Relaxed structures from a DFT study of S substituting for Ti at the coincidence interface of C54 TiSi2(001) with Ta-terminated WC-type TaN(0001)

They can include metastable forms and reference structures, such as a clean host or a free molecule. Learned potentials proposed many of the starting structures, and made any amorphous part.

A periodic cell (N57SSi84Ta76Ti41), relaxed in r2SCAN with the first 59 atoms held:
259
Lattice="11.873 4.1324 0 2.3153 12.3972 0 0.4343 0.3208 24.1686" pbc="T T T"
Si 9.677 5.184 0.043
Si 1.862 6.778 0.019
Si 11.534 9.243 0.044
Si 6.886 9.517 0.03
Si 9.254 13.651 0
Si 4.654 2.365 0.056
Si 4.646 5.151 0.074
Si 6.914 6.719 0.055
Si 11.966 6.687 0.053
Ti 7.105 4.066 0.214
Ti 4.449 7.797 0.209
Si 2.211 9.549 0.192
Ti 6.93 12.13 0.25
Si 11.642 14.684 0.176
Ti 2.358 3.856 0.275
Ti 9.185 8.05 0.252
Ti 11.47 12.011 0.262
Ti 2.332 12.211 0.251
Si 2.337 1.17 0.476
Si 9.191 10.695 0.472
N 4.454 2.196 20.539
N 1.575 2.393 20.547
N 8.96 4.377 20.502
N 6.085 4.59 20.497
N 3.201 4.788 20.518
N 10.556 6.762 20.51
N 7.686 6.989 20.485
N 4.837 7.207 20.481
N 1.982 7.398 20.511
N 12.201 9.172 20.499
N 9.325 9.377 20.541
N 6.466 9.595 20.469
N 3.54 9.807 20.475
N 8.063 11.978 20.526
N 5.159 12.203 20.525
N 12.563 14.166 20.527
N 9.671 14.342 20.477
N 14.159 16.542 20.509
N 10.945 11.767 20.552
Ta 7.452 3.585 21.884
Ta 4.952 8.907 21.865
Ta 6.556 11.261 21.943
Ta 8.157 13.649 21.947
Ta 4.6 3.892 22.011
Ta 1.677 4.059 21.974
Ta 11.893 5.793 21.985
Ta 8.993 6.063 21.969
Ta 6.201 6.26 21.992
Ta 3.402 6.442 21.974
Ta 10.73 8.451 21.969
Ta 7.803 8.623 21.984
Ta 2.095 9.028 22.011
Ta 12.369 10.837 21.98
Ta 3.634 11.432 21.972
Ta 11.091 13.462 21.982
Ta 12.641 15.888 22.016
Ta 2.965 1.464 22.104
Ta 9.436 11.041 22.095
Si 5.025 10.939 24.163
Ti 3.38 5.965 2.214
Ti 8.206 5.975 2.21
Si 8.28 3.232 2.296
Si 0.994 4.594 2.289
Si 5.778 4.573 2.286
Si 10.567 4.56 2.319
Si 10.592 7.344 2.271
Si 5.819 7.377 2.282
Si 3.319 8.706 2.299
Ti 5.748 10.1 2.281
Si 12.882 11.525 2.316
Ti 8.159 14.246 2.302
Ti 1.051 1.87 2.396
Si 3.509 3.199 2.376
Si 8.079 8.746 2.361
Ti 10.536 10.075 2.39
Si 3.446 11.502 2.379
Si 8.123 11.519 2.415
Si 5.79 12.835 2.425
Si 10.458 12.848 2.397
Ti 12.894 14.241 2.369
Si 5.872 3.263 4.449
Si 3.402 4.606 4.44
Si 8.164 4.611 4.43
Ti 5.812 5.98 4.435
Si 3.464 7.351 4.426
Si 8.233 7.36 4.43
Si 5.738 8.702 4.423
Ti 12.919 10.108 4.449
Si 1.054 0.455 4.487
Ti 3.459 1.856 4.513
Si 1.104 3.275 4.5
Ti 10.574 5.987 4.456
Si 10.512 8.686 4.498
Ti 3.401 10.09 4.462
Ti 8.169 10.102 4.484
Si 5.812 11.47 4.48
Si 10.566 11.509 4.478
Si 12.884 12.85 4.473
Si 8.132 12.887 4.492
Ti 10.536 14.281 4.474
Si 12.93 15.639 4.484
Ti 6.991 8.085 6.543
Si 2.23 2.558 6.632
Si 7.007 2.62 6.59
Ti 4.647 3.942 6.592
Ti 9.413 3.974 6.609
Si 2.297 5.306 6.6
Si 7.058 5.339 6.595
Si 11.819 5.365 6.579
Si 4.587 6.646 6.587
Si 9.332 6.678 6.618
Ti 2.26 8.05 6.591
Ti 11.751 8.085 6.645
Si 4.658 9.445 6.563
Si 9.412 9.473 6.627
Si 2.231 10.827 6.595
Si 6.967 10.815 6.582
Si 11.708 10.805 6.564
Ti 4.624 12.199 6.592
Ti 9.366 12.217 6.592
Si 7.024 13.603 6.605
Si 11.777 13.617 6.568
Ti 11.827 12.236 8.647
Si 9.408 13.658 8.637
Si 2.434 1.135 8.731
Si 2.206 6.673 8.715
Si 6.903 6.731 8.653
Ti 4.609 8.025 8.74
Si 2.392 9.479 8.698
Si 7.049 9.543 8.688
Si 4.834 10.732 8.707
Si 9.273 10.828 8.748
Ti 7.088 12.254 8.734
Si 11.791 14.982 8.737
Ti 14.132 16.39 8.693
Si 4.682 2.534 8.754
Ti 2.28 3.908 8.805
Ti 7.056 3.989 8.821
Si 4.649 5.331 8.773
Si 9.432 5.341 8.827
Si 11.72 6.713 8.789
Ti 9.326 8.085 8.779
Si 11.763 9.518 8.762
Si 3.696 11.553 10.586
Si 10.71 13.178 10.586
Ti 1.251 1.915 10.801
Ti 3.077 5.549 10.827
Ti 7.959 6.256 10.811
Ti 10.671 10.509 10.818
Ti 13.122 14.391 10.79
Ti 8.487 14.569 10.838
Si 3.642 2.995 10.987
Si 8.633 3.381 11.03
Si 5.731 4.684 11.019
Si 10.549 6.886 11.038
Si 3.328 8.534 10.987
Si 12.885 11.829 11.004
Si 6.014 12.808 10.987
Si 11.166 4.471 11.141
Si 5.236 7.119 11.067
Si 8.929 8.699 11.14
Si 12.446 8.694 11.071
Si 8.418 11.993 11.051
S 6.451 9.652 11.562
Ta 2.973 1.473 13.249
Ta 2.027 9.037 13.249
Ta 12.329 10.713 13.236
Ta 3.595 11.492 13.16
Ta 11.015 13.389 13.154
Ta 7.392 3.639 13.269
Ta 4.59 3.85 13.262
Ta 1.775 4.04 13.291
Ta 11.945 5.823 13.297
Ta 9.102 6.017 13.277
Ta 6.194 6.21 13.277
Ta 3.347 6.491 13.302
Ta 10.712 8.396 13.259
Ta 7.764 8.572 13.331
Ta 4.907 8.868 13.256
Ta 9.407 10.965 13.275
Ta 6.525 11.271 13.282
Ta 8.142 13.575 13.318
Ta 12.585 15.77 13.275
N 4.458 2.185 14.742
N 1.582 2.385 14.747
N 8.937 4.347 14.735
N 3.214 4.807 14.749
N 1.921 7.39 14.728
N 12.216 9.109 14.738
N 9.308 9.33 14.74
N 6.41 9.585 14.742
N 3.527 9.805 14.707
N 10.922 11.731 14.688
N 5.141 12.197 14.715
N 12.52 14.118 14.7
N 9.653 14.345 14.706
N 14.137 16.527 14.709
N 6.072 4.573 14.759
N 10.573 6.752 14.765
N 7.698 6.93 14.753
N 4.829 7.198 14.751
N 8.039 11.942 14.755
Ta 3.654 11.463 16.147
Ta 11.037 13.404 16.147
Ta 2.961 1.455 16.179
Ta 7.458 3.619 16.167
Ta 4.578 3.846 16.184
Ta 1.704 4.061 16.183
Ta 11.954 5.802 16.183
Ta 9.075 6.017 16.18
Ta 6.195 6.24 16.181
Ta 3.316 6.462 16.177
Ta 10.695 8.41 16.181
Ta 7.812 8.63 16.185
Ta 4.922 8.86 16.162
Ta 2.041 9.065 16.159
Ta 12.306 10.803 16.164
Ta 9.429 11.017 16.175
Ta 6.537 11.248 16.173
Ta 8.16 13.629 16.18
Ta 12.647 15.802 16.166
N 4.459 2.181 17.633
N 1.583 2.397 17.637
N 8.96 4.353 17.618
N 6.079 4.572 17.622
N 3.2 4.791 17.63
N 10.577 6.751 17.629
N 7.698 6.969 17.627
N 4.815 7.19 17.616
N 1.934 7.404 17.618
N 12.195 9.143 17.627
N 9.318 9.364 17.629
N 6.431 9.585 17.614
N 3.542 9.803 17.606
N 10.928 11.75 17.619
N 8.051 11.967 17.626
N 5.158 12.193 17.622
N 12.539 14.141 17.613
N 9.665 14.353 17.615
N 14.153 16.534 17.618
Ta 4.936 8.863 19.047
Ta 2.961 1.462 19.1
Ta 7.464 3.631 19.058
Ta 4.58 3.85 19.082
Ta 1.701 4.07 19.084
Ta 11.953 5.812 19.082
Ta 9.079 6.03 19.072
Ta 6.197 6.247 19.065
Ta 3.322 6.461 19.071
Ta 10.697 8.427 19.08
Ta 7.821 8.649 19.069
Ta 2.054 9.076 19.068
Ta 12.317 10.816 19.076
Ta 9.44 11.034 19.096
Ta 6.552 11.256 19.068
Ta 3.664 11.472 19.064
Ta 11.05 13.417 19.07
Ta 8.165 13.637 19.073
Ta 12.658 15.813 19.073

A periodic cell (N57SSi84Ta76Ti41), relaxed in r2SCAN with the first 59 atoms held:
259
Lattice="11.873 4.1324 0 2.3153 12.3972 0 0.4343 0.3208 24.1686" pbc="T T T"
Si 9.677 5.184 0.043
Si 1.862 6.778 0.019
Si 11.534 9.243 0.044
Si 6.886 9.517 0.03
Si 9.254 13.651 0
Si 4.654 2.365 0.056
Si 4.646 5.151 0.074
Si 6.914 6.719 0.055
Si 11.966 6.687 0.053
Ti 7.105 4.066 0.214
Ti 4.449 7.797 0.209
Si 2.211 9.549 0.192
Ti 6.93 12.13 0.25
Si 11.642 14.684 0.176
Ti 2.358 3.856 0.275
Ti 9.185 8.05 0.252
Ti 11.47 12.011 0.262
Ti 2.332 12.211 0.251
Si 2.337 1.17 0.476
Si 9.191 10.695 0.472
N 4.454 2.196 20.539
N 1.575 2.393 20.547
N 8.96 4.377 20.502
N 6.085 4.59 20.497
N 3.201 4.788 20.518
N 10.556 6.762 20.51
N 7.686 6.989 20.485
N 4.837 7.207 20.481
N 1.982 7.398 20.511
N 12.201 9.172 20.499
N 9.325 9.377 20.541
N 6.466 9.595 20.469
N 3.54 9.807 20.475
N 8.063 11.978 20.526
N 5.159 12.203 20.525
N 12.563 14.166 20.527
N 9.671 14.342 20.477
N 14.159 16.542 20.509
N 10.945 11.767 20.552
Ta 7.452 3.585 21.884
Ta 4.952 8.907 21.865
Ta 6.556 11.261 21.943
Ta 8.157 13.649 21.947
Ta 4.6 3.892 22.011
Ta 1.677 4.059 21.974
Ta 11.893 5.793 21.985
Ta 8.993 6.063 21.969
Ta 6.201 6.26 21.992
Ta 3.402 6.442 21.974
Ta 10.73 8.451 21.969
Ta 7.803 8.623 21.984
Ta 2.095 9.028 22.011
Ta 12.369 10.837 21.98
Ta 3.634 11.432 21.972
Ta 11.091 13.462 21.982
Ta 12.641 15.888 22.016
Ta 2.965 1.464 22.104
Ta 9.436 11.041 22.095
Si 5.025 10.939 24.163
Ti 3.373 5.943 2.219
Ti 8.198 5.954 2.208
Si 8.267 3.208 2.295
Si 5.765 4.548 2.288
Si 10.559 4.536 2.313
Si 0.987 4.575 2.294
Si 5.811 7.348 2.283
Si 10.584 7.324 2.266
Si 3.31 8.682 2.299
Ti 5.739 10.075 2.284
Si 12.873 11.499 2.318
Ti 8.149 14.224 2.307
Ti 1.042 1.851 2.396
Si 3.502 3.181 2.385
Si 8.07 8.722 2.363
Ti 10.527 10.052 2.39
Si 3.437 11.48 2.375
Si 8.114 11.498 2.419
Si 5.779 12.819 2.426
Si 10.45 12.818 2.402
Ti 12.883 14.216 2.366
Si 8.157 4.577 4.419
Ti 5.798 5.947 4.443
Ti 10.568 5.956 4.443
Si 3.457 7.324 4.428
Si 8.221 7.325 4.429
Si 5.742 8.666 4.427
Si 1.045 0.433 4.479
Ti 3.449 1.831 4.527
Si 5.864 3.235 4.467
Si 1.097 3.251 4.507
Si 3.389 4.579 4.459
Si 10.509 8.654 4.492
Ti 3.402 10.061 4.458
Ti 8.151 10.074 4.488
Ti 12.918 10.083 4.459
Si 5.795 11.445 4.47
Si 10.553 11.47 4.488
Si 12.875 12.827 4.472
Si 8.113 12.86 4.502
Ti 10.515 14.25 4.472
Si 12.92 15.611 4.467
Si 2.213 2.54 6.648
Si 6.979 2.535 6.623
Ti 4.628 3.899 6.619
Ti 9.399 3.909 6.59
Si 2.277 5.27 6.636
Si 7.049 5.258 6.579
Si 11.801 5.332 6.574
Si 4.557 6.614 6.597
Si 9.338 6.613 6.596
Ti 2.227 7.996 6.584
Ti 7.001 8.034 6.56
Si 4.654 9.378 6.555
Si 9.4 9.424 6.597
Si 2.214 10.782 6.561
Si 6.964 10.83 6.573
Si 11.707 10.762 6.587
Ti 4.612 12.177 6.571
Ti 9.36 12.187 6.596
Si 7.026 13.577 6.64
Si 11.743 13.561 6.56
Ti 11.733 8.044 6.654
Si 6.93 6.603 8.629
Si 7.113 9.539 8.639
Si 4.673 10.737 8.608
Si 2.375 1.136 8.711
Ti 9.346 8.008 8.746
Si 2.304 9.429 8.655
Si 9.439 10.777 8.7
Ti 11.797 12.206 8.66
Si 9.441 13.567 8.739
Si 11.738 14.899 8.726
Ti 14.099 16.315 8.652
Si 4.631 2.504 8.801
Ti 7.053 3.907 8.834
Si 4.676 5.306 8.762
Si 9.44 5.262 8.767
Si 2.168 6.636 8.767
Si 11.733 6.679 8.802
Ti 4.634 8.027 8.766
Si 11.663 9.493 8.804
Ti 7.041 12.169 8.786
Ti 2.227 3.899 8.871
Si 3.513 11.395 10.545
Si 7.631 8.374 10.574
Ti 1.198 1.777 10.806
Ti 3.323 5.712 10.845
Ti 8.027 5.965 10.798
Ti 5.773 10.048 10.83
Si 10.567 12.668 10.8
Ti 13.053 14.281 10.795
Si 13.037 11.672 10.912
Ti 8.388 14.485 10.859
Si 3.495 3.06 11
Si 8.548 3.123 11.027
Si 5.748 4.668 11.021
Si 12.592 9.162 11.005
Si 5.607 12.633 11.045
Si 10.98 4.448 11.066
Si 10.499 6.811 11.062
Si 5.467 7.377 11.113
Si 3.422 8.744 11.057
Si 7.936 11.938 11.15
S 9.479 9.414 11.508
Ta 3.644 11.472 13.122
Ta 4.576 3.861 13.248
Ta 1.748 4.06 13.233
Ta 7.787 8.622 13.181
Ta 9.447 11.069 13.237
Ta 11.003 13.463 13.202
Ta 2.965 1.513 13.255
Ta 7.378 3.658 13.268
Ta 11.934 5.784 13.286
Ta 9.088 6.015 13.29
Ta 6.177 6.213 13.271
Ta 10.751 8.392 13.254
Ta 4.917 8.872 13.312
Ta 2.002 9.028 13.267
Ta 12.35 10.792 13.252
Ta 6.503 11.258 13.305
Ta 12.584 15.771 13.274
Ta 3.332 6.502 13.37
Ta 8.124 13.6 13.355
N 1.575 2.399 14.728
N 8.932 4.355 14.741
N 3.197 4.803 14.745
N 10.576 6.768 14.744
N 7.699 6.97 14.71
N 12.225 9.133 14.726
N 9.311 9.362 14.683
N 6.435 9.581 14.726
N 3.529 9.811 14.713
N 10.933 11.764 14.711
N 5.138 12.199 14.71
N 12.529 14.136 14.727
N 9.648 14.367 14.731
N 14.141 16.525 14.707
N 4.457 2.196 14.758
N 6.059 4.584 14.752
N 4.835 7.197 14.77
N 1.908 7.403 14.762
N 8.053 11.947 14.758
Ta 7.819 8.643 16.149
Ta 3.656 11.47 16.147
Ta 2.957 1.461 16.177
Ta 7.456 3.634 16.171
Ta 4.573 3.853 16.184
Ta 1.7 4.067 16.172
Ta 11.953 5.811 16.173
Ta 9.075 6.033 16.17
Ta 6.2 6.254 16.177
Ta 3.314 6.466 16.191
Ta 10.698 8.424 16.162
Ta 4.932 8.864 16.172
Ta 2.044 9.078 16.173
Ta 12.304 10.814 16.173
Ta 9.431 11.028 16.165
Ta 6.545 11.25 16.171
Ta 11.038 13.42 16.164
Ta 8.159 13.638 16.19
Ta 12.648 15.815 16.168
N 4.456 2.187 17.635
N 1.582 2.403 17.632
N 8.96 4.364 17.617
N 6.078 4.58 17.622
N 3.197 4.795 17.631
N 10.576 6.76 17.621
N 7.7 6.981 17.615
N 4.819 7.194 17.619
N 1.934 7.41 17.627
N 12.194 9.148 17.623
N 9.317 9.37 17.614
N 6.44 9.589 17.61
N 3.546 9.81 17.609
N 10.928 11.756 17.624
N 8.053 11.97 17.627
N 5.159 12.198 17.62
N 12.542 14.15 17.621
N 9.663 14.363 17.623
N 14.154 16.542 17.616
Ta 4.939 8.867 19.049
Ta 2.96 1.464 19.099
Ta 7.463 3.636 19.059
Ta 4.579 3.853 19.083
Ta 1.7 4.072 19.082
Ta 11.953 5.816 19.079
Ta 9.079 6.036 19.068
Ta 6.199 6.251 19.063
Ta 3.323 6.463 19.075
Ta 10.696 8.431 19.074
Ta 7.823 8.653 19.06
Ta 2.055 9.08 19.073
Ta 12.317 10.818 19.079
Ta 9.44 11.036 19.093
Ta 6.553 11.258 19.067
Ta 3.665 11.475 19.064
Ta 11.05 13.421 19.075
Ta 8.164 13.64 19.076
Ta 12.659 15.818 19.075

A periodic cell (N57SSi84Ta76Ti41), relaxed in r2SCAN with the first 59 atoms held:
259
Lattice="11.873 4.1324 0 2.3153 12.3972 0 0.4343 0.3208 24.1686" pbc="T T T"
Si 9.677 5.184 0.043
Si 1.862 6.778 0.019
Si 11.534 9.243 0.044
Si 6.886 9.517 0.03
Si 9.254 13.651 0
Si 4.654 2.365 0.056
Si 4.646 5.151 0.074
Si 6.914 6.719 0.055
Si 11.966 6.687 0.053
Ti 7.105 4.066 0.214
Ti 4.449 7.797 0.209
Si 2.211 9.549 0.192
Ti 6.93 12.13 0.25
Si 11.642 14.684 0.176
Ti 2.358 3.856 0.275
Ti 9.185 8.05 0.252
Ti 11.47 12.011 0.262
Ti 2.332 12.211 0.251
Si 2.337 1.17 0.476
Si 9.191 10.695 0.472
N 4.454 2.196 20.539
N 1.575 2.393 20.547
N 8.96 4.377 20.502
N 6.085 4.59 20.497
N 3.201 4.788 20.518
N 10.556 6.762 20.51
N 7.686 6.989 20.485
N 4.837 7.207 20.481
N 1.982 7.398 20.511
N 12.201 9.172 20.499
N 9.325 9.377 20.541
N 6.466 9.595 20.469
N 3.54 9.807 20.475
N 8.063 11.978 20.526
N 5.159 12.203 20.525
N 12.563 14.166 20.527
N 9.671 14.342 20.477
N 14.159 16.542 20.509
N 10.945 11.767 20.552
Ta 7.452 3.585 21.884
Ta 4.952 8.907 21.865
Ta 6.556 11.261 21.943
Ta 8.157 13.649 21.947
Ta 4.6 3.892 22.011
Ta 1.677 4.059 21.974
Ta 11.893 5.793 21.985
Ta 8.993 6.063 21.969
Ta 6.201 6.26 21.992
Ta 3.402 6.442 21.974
Ta 10.73 8.451 21.969
Ta 7.803 8.623 21.984
Ta 2.095 9.028 22.011
Ta 12.369 10.837 21.98
Ta 3.634 11.432 21.972
Ta 11.091 13.462 21.982
Ta 12.641 15.888 22.016
Ta 2.965 1.464 22.104
Ta 9.436 11.041 22.095
Si 5.025 10.939 24.163
Ti 3.348 5.918 2.215
Ti 8.17 5.922 2.207
Si 8.233 3.178 2.308
Si 5.734 4.518 2.286
Si 10.526 4.5 2.304
Si 0.961 4.552 2.29
Si 5.781 7.321 2.286
Si 10.552 7.3 2.262
Si 3.279 8.656 2.294
Ti 5.707 10.047 2.282
Si 12.844 11.472 2.326
Ti 8.115 14.195 2.311
Ti 1.014 1.819 2.393
Si 3.472 3.154 2.385
Si 8.038 8.697 2.354
Ti 10.498 10.029 2.391
Si 3.406 11.447 2.379
Si 8.088 11.469 2.421
Si 5.751 12.783 2.425
Si 10.419 12.795 2.404
Ti 12.851 14.187 2.371
Si 8.085 4.543 4.433
Ti 5.739 5.915 4.443
Ti 10.505 5.918 4.422
Si 3.386 7.286 4.427
Si 8.154 7.289 4.414
Si 5.666 8.641 4.423
Si 0.984 0.391 4.472
Ti 3.385 1.798 4.516
Si 1.042 3.212 4.499
Si 5.8 3.204 4.477
Si 3.323 4.548 4.458
Si 10.438 8.627 4.473
Ti 3.331 10.029 4.459
Ti 8.079 10.045 4.492
Ti 12.844 10.049 4.47
Si 5.724 11.41 4.474
Si 10.476 11.441 4.498
Si 8.047 12.825 4.504
Si 12.803 12.797 4.48
Ti 10.447 14.216 4.491
Si 12.846 15.581 4.476
Si 9.262 6.561 6.547
Ti 6.902 7.964 6.531
Si 6.87 2.468 6.638
Ti 4.526 3.837 6.628
Ti 9.312 3.853 6.613
Si 2.192 5.219 6.635
Si 6.958 5.219 6.604
Si 11.723 5.274 6.562
Si 4.479 6.567 6.582
Ti 2.154 7.954 6.584
Ti 11.655 7.985 6.6
Si 4.553 9.342 6.568
Si 9.311 9.368 6.582
Si 2.118 10.722 6.562
Si 11.625 10.73 6.6
Si 6.864 10.766 6.575
Ti 4.513 12.12 6.581
Ti 9.262 12.137 6.616
Si 6.915 13.512 6.637
Si 11.663 13.494 6.595
Si 2.114 2.46 6.652
Si 6.842 9.391 8.601
Si 4.585 5.256 8.747
Si 11.64 6.518 8.685
Si 6.842 6.62 8.668
Ti 9.324 7.938 8.675
Si 2.195 9.383 8.669
Si 11.626 9.385 8.749
Si 4.5 10.696 8.67
Si 9.198 10.714 8.697
Ti 11.646 12.117 8.72
Si 11.607 14.823 8.745
Ti 13.955 16.249 8.664
Si 2.1 1.056 8.776
Si 4.421 2.406 8.771
Ti 6.93 3.839 8.838
Si 9.324 5.241 8.784
Si 2.08 6.592 8.751
Ti 4.5 7.967 8.76
Ti 6.863 12.118 8.78
Si 9.336 13.504 8.791
Ti 2.114 3.834 8.891
Si 7.939 8.674 10.54
Si 3.443 11.656 10.625
Ti 3.331 5.81 10.848
Ti 7.943 5.953 10.793
Ti 10.28 9.941 10.825
Ti 5.725 10.038 10.814
Ti 12.991 14.293 10.803
Si 3.636 3.281 10.948
Si 10.579 4.633 10.93
Si 12.947 11.726 10.925
Si 10.393 12.607 10.916
Ti 8.106 14.328 10.86
Si 8.446 3.096 11.027
Si 5.769 4.617 11.029
Si 5.7 7.445 11.021
Si 9.985 7.381 11.119
Si 3.425 8.618 11.059
Si 12.692 9.271 11.063
Si 8.062 11.465 11.058
Si 5.849 12.59 11.082
S 1.456 2.51 11.431
Ta 7.847 8.633 13.117
Ta 3.015 1.508 13.206
Ta 11.962 5.773 13.22
Ta 9.141 6.04 13.247
Ta 6.189 6.223 13.246
Ta 3.708 11.421 13.156
Ta 11.038 13.506 13.224
Ta 12.633 15.814 13.246
Ta 7.382 3.665 13.281
Ta 4.597 3.879 13.268
Ta 1.77 4.116 13.294
Ta 10.766 8.469 13.282
Ta 4.958 8.852 13.29
Ta 2.018 9.044 13.264
Ta 12.345 10.809 13.283
Ta 9.482 11.087 13.271
Ta 6.572 11.24 13.318
Ta 3.326 6.533 13.381
Ta 8.172 13.596 13.38
N 4.479 2.196 14.747
N 1.6 2.405 14.718
N 8.956 4.367 14.72
N 10.613 6.765 14.718
N 7.727 6.979 14.678
N 9.34 9.373 14.688
N 6.464 9.575 14.707
N 3.557 9.807 14.715
N 10.951 11.78 14.735
N 5.178 12.203 14.702
N 12.555 14.158 14.726
N 9.676 14.385 14.749
N 14.169 16.536 14.683
N 6.076 4.597 14.76
N 3.224 4.819 14.775
N 4.856 7.197 14.764
N 1.926 7.429 14.785
N 12.244 9.158 14.758
N 8.067 11.947 14.781
Ta 7.839 8.643 16.136
Ta 3.679 11.475 16.141
Ta 2.973 1.464 16.166
Ta 7.476 3.647 16.171
Ta 4.59 3.859 16.188
Ta 1.717 4.074 16.186
Ta 11.973 5.814 16.152
Ta 9.097 6.038 16.152
Ta 6.22 6.26 16.167
Ta 3.332 6.476 16.199
Ta 10.715 8.426 16.168
Ta 4.951 8.867 16.164
Ta 2.064 9.09 16.176
Ta 12.323 10.826 16.192
Ta 9.447 11.031 16.182
Ta 6.562 11.251 16.177
Ta 11.056 13.433 16.173
Ta 8.173 13.644 16.195
Ta 12.669 15.827 16.157
N 4.466 2.189 17.636
N 1.594 2.402 17.626
N 8.975 4.371 17.611
N 6.091 4.587 17.621
N 3.21 4.799 17.637
N 10.591 6.76 17.613
N 7.715 6.984 17.607
N 4.835 7.199 17.619
N 1.948 7.418 17.635
N 12.206 9.152 17.631
N 9.328 9.371 17.617
N 6.453 9.588 17.607
N 3.561 9.815 17.608
N 10.94 11.764 17.633
N 8.062 11.975 17.632
N 5.171 12.203 17.618
N 12.555 14.159 17.621
N 9.675 14.37 17.626
N 14.168 16.549 17.61
Ta 4.946 8.868 19.047
Ta 2.966 1.466 19.096
Ta 7.471 3.641 19.058
Ta 4.586 3.855 19.084
Ta 1.706 4.073 19.085
Ta 11.96 5.818 19.073
Ta 9.086 6.038 19.062
Ta 6.207 6.254 19.06
Ta 3.331 6.466 19.078
Ta 10.702 8.431 19.075
Ta 7.83 8.653 19.058
Ta 2.062 9.084 19.074
Ta 12.323 10.821 19.084
Ta 9.446 11.037 19.098
Ta 6.559 11.259 19.068
Ta 3.672 11.478 19.062
Ta 11.057 13.426 19.078
Ta 8.17 13.643 19.078
Ta 12.666 15.823 19.071
